Relaxed structures: amorphous Al35La35Ta30 oxide

A learned potential made each cell by melting and quenching, and set its density. DFT then relaxed only the atoms.

A cell of the glass (Al10La10O50Ta8), relaxed in r2SCAN:
78
Lattice="10.2722 0 0 0 10.2722 0 0 0 10.2722" pbc="T T T"
Al 9.174 6.149 0.103
Ta 4.232 8.647 0.088
La 5.676 1.644 0.321
O 3.633 2.731 0.339
O 2.335 8.29 0.361
O 0.85 6.038 0.611
Ta 2.175 1.348 0.926
O 5.821 4.425 0.937
O 0.582 0.273 0.954
O 8.174 9.486 1.231
O 7.63 2.34 1.345
O 8.589 4.92 1.304
O 1.292 2.957 1.426
La 3.106 4.688 1.583
Al 1.464 7.39 1.568
O 4.818 8.728 1.821
Al 9.745 9.628 2.041
Ta 7.293 3.984 2.388
O 3.17 1 2.459
O 0.226 8.124 2.524
O 2.612 6.706 2.712
O 5.926 2.648 3.337
O 9.557 0.299 3.538
O 6.203 5.221 3.552
O 8.533 3.393 3.676
O 3.635 3.972 3.81
La 5.102 7.546 3.932
Al 3.375 0.373 4.043
La 7.183 0.868 4.29
O 1.884 9.767 4.417
Al 5.374 3.936 4.5
O 7.392 8.731 4.55
O 4.84 9.868 4.62
La 1.231 7.156 4.748
O 1.279 4.755 5.006
Ta 0.257 0.19 5.207
O 3.413 1.643 5.263
Ta 2.581 3.407 5.335
O 0.857 2.202 5.428
O 3.402 7.28 5.468
O 9.06 6.278 5.566
La 9.336 3.974 5.685
O 6.801 3.597 5.796
O 10.032 8.77 5.872
O 8.829 0.922 5.986
Ta 7.88 7.669 6.009
O 4.399 4.099 6.119
O 6.179 6.913 6.117
O 6.445 1.194 6.854
La 4.344 0.081 6.984
O 1.367 0.325 7.038
O 2.187 3.322 7.275
Ta 5.946 3.239 7.445
Al 0.991 1.986 7.465
La 3.961 6.392 7.487
Al 8.167 1.299 7.63
O 7.888 8.382 7.741
O 9.605 2.478 7.781
O 1.5 6.757 7.865
O 4.436 2.297 8.217
O 3.648 8.622 8.258
O 5.858 4.869 8.417
La 1.084 8.893 8.616
O 7.236 2.594 8.746
Al 2.971 3.088 8.934
O 8.632 0.232 8.988
O 9.762 4.99 9.089
Al 1.149 5.609 9.134
O 1.566 1.942 9.22
O 2.684 4.778 9.328
Ta 7.889 8.864 9.711
O 6.001 9.448 9.665
O 9.614 7.877 9.879
Al 6.064 5.682 10.012
O 4.675 6.766 9.994
O 7.441 6.781 10.082
O 3.58 0.261 10.152
La 9.503 2.834 10.241

A cell of the glass (Al10La10O50Ta8), relaxed in r2SCAN:
78
Lattice="10.2722 0 0 0 10.2722 0 0 0 10.2722" pbc="T T T"
O 8.652 6.687 0.031
O 3.762 5.003 0.083
Ta 7.663 8.339 0.066
Ta 2.823 6.824 0.17
O 1.04 7.468 0.188
O 7.209 1.508 0.45
O 4.93 2.738 0.533
O 8.922 4.037 0.474
O 5.942 9.181 0.5
Ta 8.903 2.264 1.002
Al 5.286 4.441 1.039
Al 7.818 5.443 1.199
O 8.83 9.274 1.413
O 4.077 7.282 1.637
La 2.138 3.468 1.699
O 6.948 7.187 1.749
O 2.043 5.958 1.9
O 0.208 2.226 2.101
Al 5.553 8.322 2.114
O 6.696 4.332 2.229
O 1.535 9.533 2.27
La 0.09 7.549 2.511
La 5.675 1.571 2.625
O 4.177 4.637 2.645
O 9.003 5.693 2.642
O 3.262 1.693 2.713
O 8.163 1.493 2.799
O 4.441 9.674 2.771
Al 8.296 9.994 2.954
O 6.692 9.446 3.32
Ta 2.713 0.003 3.444
Ta 3.489 6.222 3.375
O 5.139 7.335 3.78
O 1.165 3.979 3.961
La 7.224 5.844 4.198
O 9.471 9.74 4.196
O 1.738 6.679 4.267
La 10.048 1.961 4.463
O 3.264 8.876 4.839
O 1.87 0.897 4.928
Ta 0.26 5.322 4.938
O 9.386 6.922 4.918
O 5.153 0.684 5.047
Ta 5.302 9.066 4.976
O 3.896 5.538 5.195
O 8.979 4.189 5.25
O 6.815 8.164 5.68
O 6.282 4.007 5.767
O 8.301 1.683 6.131
La 8.941 8.863 6.311
Al 4.723 4.538 6.401
O 0.969 5.359 6.603
La 2.67 7.321 6.714
La 3.523 1.056 6.846
Ta 7.83 3.318 6.906
O 4.609 8.979 6.96
O 3.644 3.418 7.307
O 0.671 8.259 7.471
O 7.835 5.353 7.686
O 9.625 3.335 7.841
O 4.837 5.59 7.807
O 1.456 1.025 7.97
O 6.668 2.757 8.251
Al 0.587 2.377 8.639
Al 6.396 5.932 8.578
Al 3.166 4.424 8.729
La 10.048 5.54 8.746
O 2.276 5.989 8.709
O 5.011 0.551 8.809
O 6.372 7.713 8.829
Al 5.072 9.026 8.856
O 8.667 9.16 8.943
O 1.687 3.534 9.395
O 3.486 8.315 9.399
La 0.671 9.556 9.443
Al 5.909 1.862 9.576
O 9.931 1.492 9.885
O 6.43 5.228 10.19

A cell of the glass (Al9La10O51Ta9), relaxed in r2SCAN:
79
Lattice="10.3353 0 0 0 10.3353 0 0 0 10.3353" pbc="T T T"
O 3.461 7.899 0.032
La 0.884 4.592 0.107
Ta 0.974 1.151 0.334
O 8.259 8.205 0.253
La 4.503 2.235 0.592
O 7.177 1.385 0.767
O 4.501 10.229 0.777
O 3.415 4.614 1
O 0.975 6.654 1.208
O 0.131 2.644 1.426
O 0.301 9.884 1.462
O 2.427 1.523 1.583
O 8.262 5.614 1.56
O 5.883 3.845 1.839
O 5.572 6.579 1.776
Ta 7.54 7.296 1.761
Al 6.949 0.32 2.197
La 8.166 3.392 2.173
O 6.416 8.983 2.269
La 4.078 8.595 2.391
Ta 4.565 5.006 2.492
Al 1.312 6.555 2.944
O 8.803 7.898 2.986
O 8.455 0.419 3.109
O 5.808 1.339 3.16
O 3.084 6.297 3.252
Ta 9.961 9.503 3.27
La 1.541 2.566 3.534
O 0.482 5.083 3.467
O 3.89 3.397 3.617
O 1.167 8.208 3.609
O 0.604 0.519 4.164
O 7.855 4.785 4.32
O 5.235 5.583 4.307
O 3.288 0.844 4.476
Ta 4.78 1.906 4.639
Al 9.598 4.783 4.712
O 9.757 3.013 4.756
O 4.143 8.269 4.826
Al 3.911 6.518 5.106
O 9.489 9.173 5.341
O 7.43 7.099 5.707
O 5.771 3.336 5.836
Ta 6.665 5.344 5.768
La 1.938 9.37 5.823
O 9.828 6.035 5.946
O 2.381 6.295 5.95
O 5.716 0.807 5.981
La 9.225 1.197 6.064
Al 9.112 7.743 6.375
La 5.778 8.802 6.483
O 5.053 6.282 6.672
O 3.583 2.393 6.833
O 1.001 1.1 6.855
O 1.144 3.967 7.165
O 7.611 4.673 7.245
Ta 1.079 5.873 7.223
O 0.488 7.849 7.355
O 3.567 9.098 7.535
Ta 5.453 2.307 7.594
Al 1.949 2.412 7.556
O 8.173 8.476 7.73
O 7.323 1.744 8.039
O 4.737 0.956 8.782
O 2.128 6.032 8.819
O 5.193 3.635 8.894
Al 8.204 4.993 8.887
O 9.841 5.737 8.851
O 5.681 8.506 8.967
Al 7.333 7.91 9.114
La 4.55 6.019 9.204
O 6.988 6.203 9.345
O 1.843 2.445 9.383
Ta 3.922 9.483 9.407
O 9.678 1.011 9.619
Al 8.123 1.839 9.63
O 2.014 10.074 9.677
La 0.503 8.12 9.84
O 8.437 3.572 9.918

A cell of the glass (Al10La9O51Ta9), relaxed in r2SCAN:
79
Lattice="10.2812 0 0 0 10.2812 0 0 0 10.2812" pbc="T T T"
O 1.869 0.003 0.375
Ta 9.161 9.013 0.387
Al 0.869 1.508 0.537
O 6.941 5.218 0.506
Al 6.141 0.613 0.613
O 9.427 1.199 0.874
O 7.96 7.677 0.933
O 4.929 3.76 1.089
O 3.943 8.001 1.19
Ta 3.493 9.856 1.278
O 10.188 4.882 1.665
O 1.592 2.289 1.918
La 2.32 4.686 1.886
O 4.658 0.912 2.004
O 7.073 0.597 2.174
O 9.731 9.176 2.197
Al 8.429 1.706 2.289
O 7.875 3.409 2.419
Ta 6.155 4.536 2.358
O 5.031 6.139 2.417
O 2.991 9.271 3.059
O 7.537 5.805 3.18
Ta 9.223 4.901 3.342
Ta 4.157 7.57 3.283
La 7.823 8.205 3.379
O 5.603 9.02 3.368
Al 5.625 0.552 3.546
Al 1.021 2.148 3.614
O 2.489 6.719 3.573
O 9.548 1.728 3.679
O 5.289 3.749 3.78
O 1.089 3.905 3.929
O 9.924 6.561 3.926
La 0.931 8.71 4.136
O 1.691 0.822 4.527
O 6.97 1.303 4.53
O 4.483 0.935 4.939
O 4.908 7.088 5.007
O 9.171 9.679 5.027
O 9.034 4.236 5.116
Ta 8.629 1.231 5.473
Al 2.999 0.316 5.611
O 7.659 7.681 5.746
La 5.37 2.975 5.924
La 0.942 5.343 5.885
O 2.882 8.809 5.938
Al 6.248 6.753 6.171
O 6.644 5.09 6.344
O 3.35 5.613 6.426
O 10.126 1.823 6.597
O 7.648 2.594 6.625
Al 3.775 7.374 6.584
O 0.215 8.002 6.645
Al 8.184 4.335 6.801
O 7.87 0.084 6.976
Ta 8.746 8.619 7.068
O 2.468 0.867 7.218
O 2.015 3.746 7.369
O 5.34 7.596 7.423
O 9.626 5.097 7.52
Al 1.32 2.158 7.573
O 4.598 3.537 8.217
O 2.81 7.082 8.213
Ta 3.197 5.066 8.371
O 8.052 7.521 8.415
La 1.647 9.041 8.372
O 7.604 4.034 8.662
O 9.689 9.701 8.692
La 8.49 1.579 8.775
O 0.675 2.085 9.202
O 4.792 5.63 9.376
Ta 5.933 3.968 9.628
La 5.889 7.722 9.734
La 9.274 5.682 9.786
O 2.061 4.94 9.861
O 6.427 2.114 10.021
O 7.437 9.915 10.024
O 0.164 7.745 10.098
O 4.801 9.941 10.11

A cell of the glass (Al10La10O50Ta8), relaxed in r2SCAN:
78
Lattice="10.2722 0 0 0 10.2722 0 0 0 10.2722" pbc="T T T"
O 1.365 1.803 0.224
O 8.557 5.342 0.318
La 2.925 7.893 0.381
O 0.562 8.645 0.45
Ta 3.364 1.437 0.609
O 2.061 5.603 0.639
O 5.27 1.516 1.131
O 8.856 0.003 1.338
Ta 7.123 0.73 1.321
O 7.898 2.533 1.362
La 5.385 4.164 1.497
Al 9.633 8.639 1.707
O 7.927 7.806 1.856
Al 8.574 6.109 1.955
O 2.811 0.549 2.167
O 3.348 3.197 2.22
O 4.13 7.869 2.304
O 10.076 6.81 2.538
La 0.517 1.379 2.629
La 1.689 4.996 2.832
O 9.899 3.734 2.879
O 7.495 5.112 2.87
O 6.552 10.082 2.859
O 0.222 9.371 3.08
Al 7.164 8.494 3.339
O 6.297 2.795 3.476
Ta 8.112 3.347 3.715
La 4.207 1.558 3.877
O 2.017 7.258 3.855
O 8.821 1.604 4.142
O 4.135 5.495 4.08
Ta 4.03 7.734 4.156
O 5.999 7.593 4.319
Ta 0.318 7.959 4.408
O 1.871 1.935 4.507
O 8.509 8.451 4.51
O 3.858 9.503 4.78
O 8.178 4.113 5.43
O 9.991 6.478 5.494
O 1.993 4.49 5.791
O 0.733 9.134 5.792
O 4.308 3.182 5.884
Ta 3.898 5.077 5.916
La 7.62 6.531 5.896
Al 1.643 2.742 6.011
O 3.453 7.076 5.998
La 8.906 0.302 6.155
O 10.247 2.677 6.719
O 5.594 5.427 6.914
O 7.53 2.063 7.066
Al 8.655 3.429 7.095
O 7.406 8.913 7.058
La 2.916 9.521 7.088
O 2.209 1.748 7.414
O 5.201 0.153 7.541
La 0.923 5.996 7.478
O 8.685 5.093 7.786
La 5.414 2.55 7.921
O 3.369 5.377 7.992
O 0.078 0.201 8.375
O 1.714 8.059 8.404
Ta 6.154 9.072 8.412
Al 5.027 6.224 8.508
O 4.533 8.008 8.469
O 9.417 7.498 8.631
Ta 0.743 2.139 8.728
O 1.371 3.965 8.829
O 6.716 6.975 8.787
Al 0.229 8.817 9.027
O 9.218 2.788 9.06
Al 8.287 6.261 9.066
O 6.561 3.703 9.598
Al 2.928 4.67 9.634
O 3.408 0.016 9.714
O 3.762 3.086 9.812
O 6.751 10.034 9.942
O 4.514 5.721 10.145
Al 8.175 3.585 10.204

A cell of the glass (Al10La10O50Ta8), relaxed in r2SCAN:
78
Lattice="10.2722 0 0 0 10.2722 0 0 0 10.2722" pbc="T T T"
Ta 9.949 6.762 0.02
Al 2.156 0.233 0.079
O 3.271 1.646 0.101
O 7.592 6.334 0.235
O 6.011 1.898 0.45
O 8.17 0.012 0.784
Ta 7.361 8.222 0.759
Ta 7.984 1.899 0.985
O 5.484 7.572 1.092
O 0.061 5.383 1.351
La 1.685 3.669 1.585
O 7.542 3.678 1.742
O 3.172 5.632 1.723
O 1.715 10.173 1.726
La 5.625 5.046 1.824
O 9.207 7.547 1.758
O 9.717 2.12 1.911
O 4.985 10.207 1.949
O 7.08 8.658 2.59
O 4.249 2.953 2.69
Al 5.28 8.347 2.917
O 6.994 1.559 3.04
O 3.463 8.192 2.958
Ta 5.029 1.38 3.207
Ta 9.896 6.299 3.179
Al 2.625 6.576 3.171
O 1.159 7.687 3.253
Ta 1.965 9.491 3.437
Al 0.029 1.687 3.499
Al 7.872 3.406 3.493
O 5.504 6.596 3.472
O 1.496 2.571 3.608
O 1.307 5.278 3.591
O 8.896 4.85 3.657
O 0.222 0.01 3.96
O 3.374 0.478 4.003
O 6.47 4.068 4.343
La 8.038 9.702 4.402
O 8.987 2.324 4.533
O 8.996 7.372 4.578
O 5.606 8.999 4.717
O 3.12 6.267 4.992
O 5.392 1.634 5.177
La 2.437 3.757 5.275
O 2.209 8.872 5.496
La 5.729 6.387 5.602
Al 6.095 3.147 5.775
Al 9.202 2.837 6.223
La 4.12 10.172 6.29
O 0.217 4.027 6.449
Ta 2.266 7.198 6.429
Al 8.961 7.357 6.381
O 4.862 4.118 6.557
O 8.366 9.02 6.604
O 7.549 3.098 6.777
O 0.4 7.134 6.82
O 2.556 1.927 6.928
O 7.689 6.251 6.944
O 9.924 1.514 7.089
O 3.774 7.789 7.396
O 2.349 5.429 7.535
Al 1.132 1.794 7.994
Al 0.787 4.713 7.97
O 5.028 1.066 8.285
La 8.753 0.037 8.545
La 3.888 3.273 8.6
La 7.442 4.713 8.759
O 1.377 3.328 8.948
O 9.76 5.414 8.911
O 0.941 0.466 9.135
O 8.424 2.415 9.543
O 5.115 4.988 9.62
O 8.919 8.238 9.576
O 6.32 9.309 9.667
La 3.727 7.083 9.865
O 3.48 9.43 9.879
O 1.381 7.311 9.978
Ta 5.013 0.413 10.064
